Relaxed point defects in Ba2NiMoO6 (Fm-3m)

Each is one defect in a periodic cell, named by the atoms that it adds and removes. Nearby atoms may have rearranged, and its site needn't be the most stable one. Unless it was free, the lattice is the bulk crystal's, which may come from another functional.

One O vacancy (Ba16Mo8Ni8O47), relaxed in r2SCAN+U:
79
Lattice="-8.0675 0 -8.0675 0 -8.0675 8.0675 -8.0675 8.0675 0" pbc="T T T"
Ba -10.819 1.995 -6.054
O -8.775 -0.005 -5.957
Ba -14.851 6.003 -6.034
O -12.832 4.006 -5.95
O -12.837 5.958 -4.051
O -8.811 -1.933 -4.032
O -10.744 -0.006 -4.011
Mo -8.802 -0.006 -4.032
O -6.881 -0.005 -4.009
Ni -4.794 -0.005 -4.026
O -8.813 1.922 -4.03
O -12.837 2.099 -4.01
O -14.763 4.028 -4.031
Mo -12.828 4.028 -4.031
O -10.907 4.029 -4.032
Ni -8.806 4.029 -4.031
O -8.807 -0.006 -2.103
O -12.831 4.05 -2.112
Ba -10.81 -2.049 -2.01
Ba -6.79 -2.02 -2.011
Ba -10.809 2.038 -2.013
Ba -6.79 2.008 -2.012
Ba -14.853 2.055 -2.029
Ba -10.819 6.062 -2.009
O -8.809 -4.043 -1.927
O -13.018 -0.005 -1.859
O -4.783 -0.005 -1.931
O -8.809 4.033 -1.926
O -8.748 -5.982 0.003
O -10.72 -4.08 0.003
Mo -8.796 -4.052 0.003
O -6.877 -4.019 0.003
Ni -4.763 -4.034 0.003
O -8.809 -2.124 0.003
O -12.839 -1.991 0.003
O -4.786 -1.929 0.003
Mo -12.711 -0.003 0.003
O -10.836 0.002 0.005
Ni -8.76 -0.007 0.003
O -6.716 -0.006 0.003
Mo -4.78 -0.005 0.003
O -2.89 -0.005 0.003
Ni -0.726 -0.006 0.003
O -4.788 1.919 0.003
O -12.881 1.978 0.003
O -8.804 2.114 0.003
Mo -8.797 4.041 0.003
O -6.876 4.014 0.003
Ni -4.769 4.023 0.003
O -10.722 4.061 0.003
O -8.752 5.97 0.003
O -8.809 -4.043 1.932
O -13.021 -0.005 1.866
O -4.783 -0.005 1.936
O -8.81 4.032 1.932
Ba -6.785 -6.012 2.035
Ba -10.81 -2.049 2.016
Ba -6.79 -2.02 2.016
Ba -2.752 -2.005 2.015
Ba -10.809 2.038 2.019
Ba -6.79 2.008 2.017
O -4.763 -4.017 2.118
O -8.805 -0.006 2.109
O -4.769 -5.969 4.016
O -6.696 -4.039 4.037
Mo -4.76 -4.039 4.037
O -2.84 -4.038 4.037
Ni -0.739 -4.039 4.037
O -8.811 -1.933 4.038
O -10.744 -0.006 4.017
Mo -8.802 -0.006 4.038
O -6.881 -0.005 4.014
Ni -4.795 -0.005 4.031
O -8.813 1.922 4.036
O -4.77 -2.109 4.057
O -4.765 -4.061 5.955
Ba -6.783 -2.065 6.039
O -8.776 -0.006 5.962
Ba -2.751 -6.072 6.059
